Relaxed structures: Fd-3m ZrMo2(110) on Fm-3m Cu(110)

2 cells of ZrMo2(110) on 9 of Cu(110), with [001] along [1-1-4]; the film is strained by −0.2% and −0.2% in the plane and +0.1% along its normal. The learned potential PET-MAD placed the film on the substrate, for up to three pairs of terminations. DFT then relaxed up to 6 Å on each side of the interface, with the rest of the substrate held and the rest of the film rigid, and the same atoms of each slab alone.

The interface (90 Cu, 40 Mo and 20 Zr atoms), relaxed in r2SCAN+rVV10:
150
Lattice="2.5239 7.1388 0 -10.0957 3.5694 0 0 0 38.4" pbc="T T F"
Cu -3.782 1.783 7.136
Cu -1.258 1.783 7.136
Cu -8.83 5.352 7.136
Cu -6.306 5.352 7.136
Cu -3.782 5.352 7.136
Cu -1.258 5.352 7.136
Cu 1.266 5.352 7.136
Cu -6.306 8.921 7.136
Cu -3.782 8.921 7.136
Cu -10.092 3.568 8.271
Cu -7.568 3.568 8.271
Cu -5.044 3.568 8.271
Cu -2.52 3.568 8.271
Cu 0.004 3.568 8.271
Cu -7.568 7.137 8.271
Cu -5.044 7.137 8.271
Cu -2.52 7.137 8.271
Cu 0.004 7.137 8.271
Cu -3.781 1.785 9.568
Cu -1.257 1.785 9.568
Cu -8.829 5.354 9.568
Cu -6.305 5.354 9.568
Cu -3.781 5.354 9.568
Cu -1.257 5.354 9.568
Cu 1.267 5.354 9.568
Cu -6.305 8.924 9.568
Cu -3.781 8.924 9.568
Cu -10.094 3.569 10.803
Cu -7.57 3.569 10.803
Cu -5.046 3.569 10.803
Cu -2.523 3.569 10.803
Cu 0.001 3.569 10.803
Cu -7.57 7.139 10.803
Cu -5.046 7.139 10.803
Cu -2.523 7.139 10.803
Cu 0.001 7.139 10.803
Cu -3.786 1.785 12.042
Cu -1.262 1.785 12.042
Cu -8.834 5.354 12.042
Cu -6.31 5.354 12.042
Cu -3.786 5.354 12.042
Cu -1.262 5.354 12.042
Cu 1.262 5.354 12.042
Cu -6.31 8.924 12.042
Cu -3.786 8.923 12.042
Cu -7.575 3.57 13.291
Cu -5.042 3.578 13.306
Cu -2.524 3.585 13.314
Cu -0.001 3.569 13.316
Cu -7.574 7.123 13.314
Cu -5.056 7.13 13.306
Cu -2.523 7.137 13.291
Cu 0.006 7.14 13.315
Cu 2.516 7.137 13.315
Cu -3.788 8.923 14.51
Cu -3.77 1.79 14.557
Cu -1.274 1.801 14.569
Cu -8.855 5.333 14.574
Cu -6.31 5.325 14.575
Cu 1.271 5.336 14.569
Cu -3.79 5.383 14.575
Cu -1.245 5.375 14.574
Cu -6.329 8.916 14.557
Cu -0.026 0.011 15.841
Cu -7.594 3.535 15.792
Cu -4.977 3.549 15.825
Cu -0.002 3.569 15.847
Cu -2.489 3.657 15.829
Cu -7.611 7.05 15.83
Cu 0.021 7.127 15.841
Cu -5.123 7.157 15.825
Cu -2.507 7.173 15.794
Cu -3.79 8.924 16.911
Cu -3.564 1.84 17.029
Cu -6.536 8.865 17.031
Cu -1.204 1.809 17.067
Cu -6.248 5.159 17.091
Cu -8.798 5.253 17.138
Cu 1.199 5.329 17.068
Cu -3.854 5.545 17.091
Cu -1.304 5.454 17.138
Cu -7.705 3.092 18.289
Cu -2.641 3.911 18.318
Cu -7.458 6.793 18.319
Cu -2.398 7.619 18.29
Cu -4.983 3.187 18.431
Cu -0.002 3.569 18.373
Cu -5.116 7.517 18.432
Cu 0.002 0.224 18.528
Cu -0.01 6.91 18.532
Mo -1.867 2.044 19.611
Mo -8.231 8.661 19.611
Mo -6.609 4.719 19.665
Mo -3.487 5.986 19.664
Mo -3.787 8.921 20.511
Zr -0.967 4.886 20.734
Zr -9.131 5.818 20.733
Mo -1.402 7.951 20.718
Mo -6.174 9.892 20.716
Mo 1.261 7.136 20.895
Zr -4.103 3.857 21.001
Zr -5.995 6.847 21.002
Mo -6.948 4.044 22.071
Mo -3.151 6.659 22.071
Mo -1.868 2.208 22.164
Mo -8.231 8.495 22.165
Zr -4.75 2.185 23.462
Mo -0.002 3.566 23.47
Zr -9.765 4.015 23.477
Mo -2.519 4.458 23.515
Mo -5.049 5.351 23.539
Mo -7.58 6.244 23.515
Zr -0.334 6.688 23.477
Zr -5.349 8.518 23.462
Mo -1.895 2.228 24.817
Mo -6.942 4.013 24.817
Mo -3.157 6.69 24.818
Mo -8.205 8.475 24.818
Zr -4.103 4.012 26.16
Zr -0.948 4.905 26.16
Zr -9.151 5.797 26.16
Zr -5.996 6.689 26.16
Mo 1.261 7.135 26.16
Mo -1.264 8.028 26.16
Mo -3.787 8.92 26.16
Mo -6.312 9.813 26.16
Mo -1.892 2.237 27.487
Mo -6.94 4.022 27.487
Mo -3.162 6.68 27.489
Mo -8.21 8.465 27.489
Zr -4.738 2.217 28.803
Zr -9.786 4.002 28.803
Zr -0.31 6.705 28.805
Zr -5.358 8.49 28.805
Mo -0.001 3.565 28.864
Mo -2.523 4.461 28.864
Mo -5.049 5.349 28.864
Mo -7.571 6.245 28.864
Mo -1.891 2.212 30.24
Mo -6.939 3.997 30.24
Mo -3.149 6.71 30.248
Mo -8.197 8.495 30.248
Mo 1.276 7.127 31.344
Mo -1.251 8.035 31.322
Mo -3.772 8.912 31.344
Mo -6.299 9.82 31.322
Zr -4.125 3.947 31.357
Zr -0.922 4.974 31.357
Zr -9.173 5.732 31.357
Zr -5.97 6.758 31.357

The strained slab of Fd-3m ZrMo2(110) alone (40 Mo and 20 Zr atoms), relaxed in r2SCAN+rVV10:
60
Lattice="2.5239 7.1388 0 -10.0957 3.5694 0 0 0 25.6" pbc="T T F"
Mo -1.883 2.257 6.981
Mo -6.93 4.042 6.981
Mo -3.17 6.649 6.98
Mo -8.218 8.434 6.98
Mo 1.258 7.131 8.008
Mo -1.266 8.022 8.008
Mo -3.79 8.915 8.008
Mo -6.314 9.807 8.008
Zr -4.104 4.011 8.135
Zr -0.951 4.896 8.135
Zr -9.151 5.796 8.135
Zr -5.999 6.681 8.135
Mo -1.891 2.238 9.404
Mo -6.939 4.023 9.404
Mo -3.164 6.669 9.404
Mo -8.212 8.454 9.404
Zr -4.742 2.21 10.724
Zr -9.789 3.994 10.724
Zr -0.316 6.698 10.724
Zr -5.363 8.482 10.724
Mo -0.004 3.561 10.775
Mo -2.528 4.454 10.775
Mo -5.052 5.346 10.775
Mo -7.576 6.238 10.775
Mo -1.897 2.223 12.084
Mo -6.945 4.008 12.084
Mo -3.16 6.685 12.084
Mo -8.208 8.47 12.084
Zr -4.106 4.007 13.426
Zr -0.951 4.9 13.426
Zr -9.154 5.792 13.426
Zr -5.999 6.684 13.426
Mo 1.258 7.13 13.426
Mo -1.267 8.023 13.427
Mo -3.79 8.915 13.426
Mo -6.314 9.808 13.427
Mo -1.895 2.232 14.754
Mo -6.942 4.017 14.754
Mo -3.164 6.675 14.756
Mo -8.212 8.46 14.756
Zr -4.741 2.212 16.069
Mo -0.004 3.56 16.13
Zr -9.789 3.997 16.069
Mo -2.526 4.456 16.13
Mo -5.052 5.345 16.13
Mo -7.574 6.241 16.13
Zr -0.313 6.7 16.071
Zr -5.361 8.485 16.071
Mo -1.894 2.207 17.506
Mo -6.942 3.992 17.506
Mo -3.152 6.705 17.514
Mo -8.2 8.49 17.514
Zr -4.128 3.942 18.623
Zr -0.925 4.969 18.623
Zr -9.176 5.727 18.623
Zr -5.973 6.754 18.623
Mo 1.274 7.122 18.61
Mo -1.254 8.03 18.588
Mo -3.774 8.907 18.61
Mo -6.302 9.815 18.588

The interface (90 Cu, 40 Mo and 20 Zr atoms), relaxed in r2SCAN+rVV10:
150
Lattice="2.5239 7.1388 0 -10.0957 3.5694 0 0 0 38.4" pbc="T T F"
Cu -3.782 1.783 6.879
Cu -1.258 1.783 6.879
Cu -8.83 5.352 6.879
Cu -6.306 5.352 6.879
Cu -3.782 5.352 6.879
Cu -1.258 5.352 6.879
Cu 1.266 5.352 6.879
Cu -6.306 8.921 6.879
Cu -3.782 8.921 6.879
Cu -10.092 3.568 8.015
Cu -7.568 3.568 8.015
Cu -5.044 3.568 8.015
Cu -2.52 3.568 8.015
Cu 0.004 3.568 8.015
Cu -7.568 7.137 8.015
Cu -5.044 7.137 8.015
Cu -2.52 7.137 8.015
Cu 0.004 7.137 8.015
Cu -3.781 1.785 9.312
Cu -1.257 1.785 9.312
Cu -8.829 5.354 9.312
Cu -6.305 5.354 9.312
Cu -3.781 5.354 9.312
Cu -1.257 5.354 9.312
Cu 1.267 5.354 9.312
Cu -6.305 8.924 9.312
Cu -3.781 8.924 9.312
Cu -10.094 3.569 10.547
Cu -7.57 3.569 10.547
Cu -5.046 3.569 10.547
Cu -2.523 3.569 10.547
Cu 0.001 3.569 10.547
Cu -7.57 7.139 10.547
Cu -5.046 7.139 10.547
Cu -2.523 7.139 10.547
Cu 0.001 7.139 10.547
Cu -3.786 1.785 11.785
Cu -1.262 1.785 11.785
Cu -8.834 5.354 11.785
Cu -6.31 5.354 11.785
Cu -3.786 5.354 11.785
Cu -1.262 5.354 11.785
Cu 1.262 5.354 11.785
Cu -6.31 8.924 11.785
Cu -3.786 8.923 11.785
Cu 0.006 3.564 13.013
Cu -7.538 7.132 13.031
Cu -2.518 7.133 13.044
Cu -7.553 10.691 13.01
Cu -7.54 3.556 13.067
Cu -5.038 3.559 13.072
Cu -2.523 3.557 13.074
Cu -5.033 7.117 13.1
Cu 0.003 7.127 13.061
Cu -8.787 5.343 14.228
Cu -1.25 1.755 14.295
Cu -3.769 5.335 14.349
Cu -1.258 5.324 14.318
Cu 1.294 5.331 14.273
Cu -6.245 8.908 14.334
Cu -3.765 8.896 14.35
Cu -3.76 1.75 14.353
Cu -6.255 5.341 14.409
Cu -7.515 10.685 15.449
Cu 0.019 3.552 15.466
Cu -7.481 7.133 15.502
Cu -2.502 7.088 15.527
Cu -4.997 3.536 15.589
Cu -2.51 3.503 15.635
Cu -7.477 3.575 15.628
Cu 0.031 7.043 15.607
Cu -5.009 7.116 15.768
Cu -8.767 5.383 16.608
Cu -1.262 1.71 16.794
Cu 1.342 5.296 16.755
Cu -1.224 5.231 16.874
Cu -3.794 5.261 16.863
Cu -6.169 9.008 16.872
Cu -3.638 8.963 16.889
Cu -3.672 1.541 16.959
Cu -6.234 5.195 17.269
Cu -10.074 3.594 17.822
Cu 0.05 3.457 17.907
Cu -2.527 6.891 17.911
Cu -7.441 7.222 17.913
Cu -4.722 3.406 18.038
Cu -2.444 3.322 18.244
Cu 0.209 6.682 18.405
Cu -4.823 7.67 18.475
Cu -8.338 4.902 18.814
Mo -1.292 4.916 19.822
Mo -3.912 5.497 19.751
Zr -0.96 1.635 19.909
Zr -6.313 3.27 19.944
Zr -1.656 8.037 19.943
Zr -6.768 9.391 19.941
Mo -6.382 6.27 19.992
Mo 1.202 3.78 20.083
Mo -3.236 3.423 21.066
Mo 0.518 6.079 21.148
Mo -4.504 7.741 21.176
Mo -8.326 5.088 21.322
Mo -2.62 1.18 22.515
Mo -5.151 2.009 22.525
Zr -5.456 5.09 22.542
Zr -2.303 6.032 22.49
Mo -0.137 0.195 22.555
Mo -7.697 2.838 22.576
Zr -0.429 3.386 22.556
Zr -7.351 7.772 22.599
Mo -3.255 3.352 23.876
Mo 0.523 6.03 23.907
Mo -4.507 7.777 23.909
Mo -8.306 5.103 23.954
Zr -1.046 1.55 25.241
Zr -6.094 3.335 25.241
Mo 1.163 3.78 25.241
Mo -1.362 4.673 25.241
Mo -3.885 5.565 25.241
Mo -6.41 6.458 25.241
Zr -1.677 7.796 25.241
Zr -6.725 9.581 25.241
Mo -3.254 3.335 26.583
Mo -8.302 5.119 26.583
Mo 0.531 6.012 26.584
Mo -4.517 7.797 26.584
Mo -0.097 0.211 27.902
Mo -2.62 1.103 27.902
Mo -5.145 1.996 27.902
Mo -7.668 2.888 27.902
Zr -0.414 3.337 27.929
Zr -5.461 5.122 27.929
Zr -2.308 6.012 27.927
Zr -7.356 7.796 27.927
Mo -3.256 3.319 29.242
Mo -8.304 5.104 29.242
Mo 0.54 6.026 29.242
Mo -4.508 7.811 29.242
Zr -1.047 1.538 30.519
Zr -6.095 3.323 30.519
Zr -1.67 7.806 30.517
Zr -6.718 9.591 30.517
Mo 1.169 3.777 30.606
Mo -1.356 4.668 30.605
Mo -3.879 5.562 30.606
Mo -6.404 6.453 30.605
Mo -3.242 3.344 31.694
Mo -8.29 5.129 31.694
Mo 0.535 5.991 31.687
Mo -4.513 7.776 31.687

The strained slab of Fd-3m ZrMo2(110) alone (40 Mo and 20 Zr atoms), relaxed in r2SCAN+rVV10:
60
Lattice="2.5239 7.1388 0 -10.0957 3.5694 0 0 0 25.6" pbc="T T F"
Mo -6.272 6.346 6.922
Mo -8.703 7.046 6.91
Zr -0.867 1.368 6.977
Zr -5.964 3.171 6.982
Mo -1.094 4.476 6.973
Mo -3.801 5.259 6.976
Zr -1.537 7.537 6.992
Zr -6.61 9.335 6.968
Mo -3.107 3.179 8.149
Mo -8.174 4.911 8.186
Mo 0.655 5.776 8.164
Mo -4.407 7.552 8.162
Mo -2.51 0.922 9.496
Mo -5.039 1.782 9.494
Mo -7.557 2.684 9.504
Zr -0.278 3.139 9.505
Zr -5.34 4.928 9.507
Zr -2.19 5.789 9.5
Zr -7.24 7.57 9.511
Mo -7.57 10.7 9.508
Mo -3.135 3.13 10.877
Mo -8.183 4.913 10.886
Mo 0.655 5.802 10.881
Mo -4.404 7.588 10.879
Zr -0.926 1.344 12.196
Zr -5.974 3.128 12.196
Mo -1.242 4.467 12.197
Mo -3.765 5.359 12.196
Mo -6.289 6.252 12.197
Mo -8.812 7.144 12.196
Zr -1.557 7.59 12.197
Zr -6.605 9.375 12.197
Mo -3.134 3.129 13.539
Mo -8.182 4.913 13.539
Mo 0.651 5.806 13.539
Mo -4.397 7.59 13.539
Mo -2.5 0.897 14.857
Mo -5.024 1.79 14.858
Mo -7.548 2.682 14.857
Zr -0.293 3.131 14.885
Mo -10.072 3.574 14.858
Zr -5.341 4.916 14.885
Zr -2.187 5.806 14.883
Zr -7.235 7.59 14.883
Mo -3.136 3.113 16.198
Mo -8.184 4.897 16.198
Mo 0.66 5.82 16.198
Mo -4.388 7.605 16.198
Zr -0.926 1.332 17.475
Zr -5.974 3.117 17.475
Zr -1.55 7.6 17.473
Zr -6.598 9.385 17.473
Mo -1.236 4.462 17.561
Mo -3.759 5.356 17.562
Mo -6.284 6.247 17.561
Mo -8.807 7.14 17.562
Mo -3.122 3.138 18.65
Mo -8.17 4.922 18.65
Mo 0.655 5.785 18.643
Mo -4.393 7.57 18.643

The interface (90 Cu, 40 Mo and 20 Zr atoms), relaxed in r2SCAN+rVV10:
150
Lattice="2.5239 7.1388 0 -10.0957 3.5694 0 0 0 38.4" pbc="T T F"
Cu -3.782 1.783 6.701
Cu -1.258 1.783 6.701
Cu -8.83 5.352 6.701
Cu -6.306 5.352 6.701
Cu -3.782 5.352 6.701
Cu -1.258 5.352 6.701
Cu 1.266 5.352 6.701
Cu -6.306 8.921 6.701
Cu -3.782 8.921 6.701
Cu -10.092 3.568 7.836
Cu -7.568 3.568 7.836
Cu -5.044 3.568 7.836
Cu -2.52 3.568 7.836
Cu 0.004 3.568 7.836
Cu -7.568 7.137 7.836
Cu -5.044 7.137 7.836
Cu -2.52 7.137 7.836
Cu 0.004 7.137 7.836
Cu -3.781 1.785 9.134
Cu -1.257 1.785 9.134
Cu -8.829 5.354 9.134
Cu -6.305 5.354 9.134
Cu -3.781 5.354 9.134
Cu -1.257 5.354 9.134
Cu 1.267 5.354 9.134
Cu -6.305 8.924 9.134
Cu -3.781 8.924 9.134
Cu -10.094 3.569 10.369
Cu -7.57 3.569 10.369
Cu -5.046 3.569 10.369
Cu -2.523 3.569 10.369
Cu 0.001 3.569 10.369
Cu -7.57 7.139 10.369
Cu -5.046 7.139 10.369
Cu -2.523 7.139 10.369
Cu 0.001 7.139 10.369
Cu -3.786 1.785 11.607
Cu -1.262 1.785 11.607
Cu -8.834 5.354 11.607
Cu -6.31 5.354 11.607
Cu -3.786 5.354 11.607
Cu -1.262 5.354 11.607
Cu 1.262 5.354 11.607
Cu -6.31 8.924 11.607
Cu -3.786 8.923 11.607
Cu -7.572 3.57 12.885
Cu -5.041 3.572 12.869
Cu -2.524 3.564 12.881
Cu -0.004 3.574 12.857
Cu -7.572 7.147 12.868
Cu -5.049 7.144 12.871
Cu -2.514 7.142 12.877
Cu -0.001 7.128 12.876
Cu -7.569 10.692 12.883
Cu -1.256 1.764 14.106
Cu -8.843 5.357 14.129
Cu -6.311 5.364 14.13
Cu -3.781 5.365 14.122
Cu -3.767 8.933 14.101
Cu -3.775 1.779 14.18
Cu 1.267 5.338 14.157
Cu -1.281 5.351 14.157
Cu -6.294 8.924 14.177
Cu -0.04 3.607 15.347
Cu -2.554 3.541 15.415
Cu -7.589 3.59 15.427
Cu -5.044 3.596 15.372
Cu -2.468 7.146 15.411
Cu 0.008 7.082 15.377
Cu -7.552 7.158 15.38
Cu -5.013 7.185 15.38
Cu -7.556 10.629 15.411
Cu -1.276 1.735 16.548
Cu -3.727 8.958 16.548
Cu -3.79 5.408 16.586
Cu -8.93 5.473 16.587
Cu -6.312 5.51 16.623
Cu 1.361 5.128 16.787
Cu -1.395 5.2 16.755
Cu -3.699 1.848 16.854
Cu -6.22 8.8 16.895
Cu -0.033 6.794 17.739
Cu -5.013 3.724 17.819
Cu -7.515 10.564 17.842
Cu -0.096 3.499 17.865
Cu -7.633 4.079 17.87
Cu -2.485 7.267 17.922
Cu -5.004 6.99 18.007
Cu -7.793 6.799 18.509
Cu -3.042 4.934 18.876
Mo -4.197 9.334 19
Mo -1.599 1.437 19.057
Mo 1.362 5.735 19.917
Mo -6.286 8.354 20.022
Zr -5.885 5.184 20.075
Mo -1.123 6.584 20.107
Zr -3.985 2.479 20.153
Zr -9.035 4.436 20.168
Zr -0.832 3.615 20.342
Mo -3.648 7.278 20.267
Mo -8.034 7.096 21.344
Mo -1.754 0.794 21.454
Mo -6.837 2.571 21.493
Mo -3.066 5.229 21.503
Zr -7.139 9.69 22.742
Mo 0.144 2.138 22.822
Mo -4.942 3.896 22.797
Mo -7.451 4.836 22.772
Zr -0.172 5.265 22.809
Zr -5.269 7.027 22.785
Zr -2.096 7.91 22.825
Mo -2.4 3.005 22.855
Mo -6.832 2.563 24.149
Mo -8.075 7.035 24.134
Mo -1.762 0.77 24.153
Mo -3.036 5.238 24.185
Zr -3.977 2.562 25.488
Zr -0.822 3.454 25.487
Zr -9.025 4.346 25.488
Zr -5.87 5.239 25.487
Mo 1.387 5.685 25.487
Mo -1.138 6.578 25.488
Mo -3.661 7.469 25.487
Mo -6.186 8.362 25.488
Mo -1.764 0.792 26.81
Mo -6.811 2.576 26.81
Mo -3.037 5.227 26.812
Mo -8.085 7.012 26.812
Zr -2.096 7.88 28.138
Zr -7.144 9.665 28.138
Mo 0.143 2.117 28.16
Mo -2.409 3.02 28.16
Mo -4.905 3.901 28.16
Mo -7.457 4.805 28.16
Zr -0.196 5.218 28.181
Zr -5.244 7.003 28.181
Mo -1.786 0.723 29.419
Mo -6.834 2.507 29.419
Mo -3.041 5.195 29.621
Mo -8.088 6.98 29.621
Zr -4.037 2.387 30.748
Zr -9.085 4.172 30.748
Zr -0.864 3.329 30.75
Zr -5.912 5.114 30.75
Mo 1.386 5.521 30.787
Mo -1.224 6.444 30.784
Mo -3.662 7.306 30.787
Mo -6.272 8.229 30.784
Mo 0.69 7.718 31.81
Mo -4.358 9.503 31.81

The strained slab of Fd-3m ZrMo2(110) alone (40 Mo and 20 Zr atoms), relaxed in r2SCAN+rVV10:
60
Lattice="2.5239 7.1388 0 -10.0957 3.5694 0 0 0 25.92" pbc="T T F"
Mo -1.774 0.714 6.551
Mo -6.822 2.499 6.551
Mo 1.424 5.67 7.619
Mo -1.147 6.578 7.618
Mo -3.624 7.454 7.619
Mo -6.195 8.363 7.618
Zr -3.978 2.511 7.701
Zr -0.807 3.451 7.678
Zr -9.026 4.295 7.701
Zr -5.854 5.236 7.678
Mo -2.982 5.328 8.857
Mo -8.03 7.113 8.857
Mo -1.737 0.818 9.017
Mo -6.785 2.603 9.017
Mo 0.166 2.159 10.283
Mo -2.375 3.058 10.283
Mo -4.882 3.944 10.283
Mo -7.423 4.843 10.283
Zr -0.164 5.269 10.255
Zr -5.212 7.054 10.255
Zr -2.066 7.919 10.276
Zr -7.114 9.704 10.276
Mo -1.749 0.785 11.648
Mo -6.797 2.57 11.648
Mo -3.006 5.262 11.617
Mo -8.054 7.046 11.617
Zr -3.953 2.583 12.959
Zr -0.798 3.476 12.959
Zr -9.001 4.368 12.959
Zr -5.846 5.261 12.959
Mo 1.411 5.706 12.959
Mo -1.114 6.599 12.959
Mo -3.637 7.491 12.959
Mo -6.162 8.384 12.959
Mo -1.739 0.814 14.281
Mo -6.787 2.598 14.281
Mo -3.012 5.249 14.283
Mo -8.06 7.034 14.283
Mo 0.167 2.138 15.631
Mo -2.385 3.042 15.632
Mo -4.88 3.923 15.631
Mo -7.433 4.826 15.632
Zr -2.072 7.902 15.609
Zr -7.12 9.687 15.609
Zr -0.172 5.24 15.653
Zr -5.22 7.024 15.653
Mo -1.762 0.745 16.891
Mo -6.81 2.529 16.891
Mo -3.017 5.217 17.092
Mo -8.064 7.001 17.092
Zr -4.013 2.409 18.219
Zr -0.84 3.351 18.222
Zr -9.061 4.193 18.219
Zr -5.888 5.136 18.222
Mo 1.41 5.543 18.258
Mo -1.2 6.466 18.256
Mo -3.638 7.328 18.258
Mo -6.248 8.25 18.256
Mo 0.714 7.74 19.281
Mo -4.334 9.525 19.281
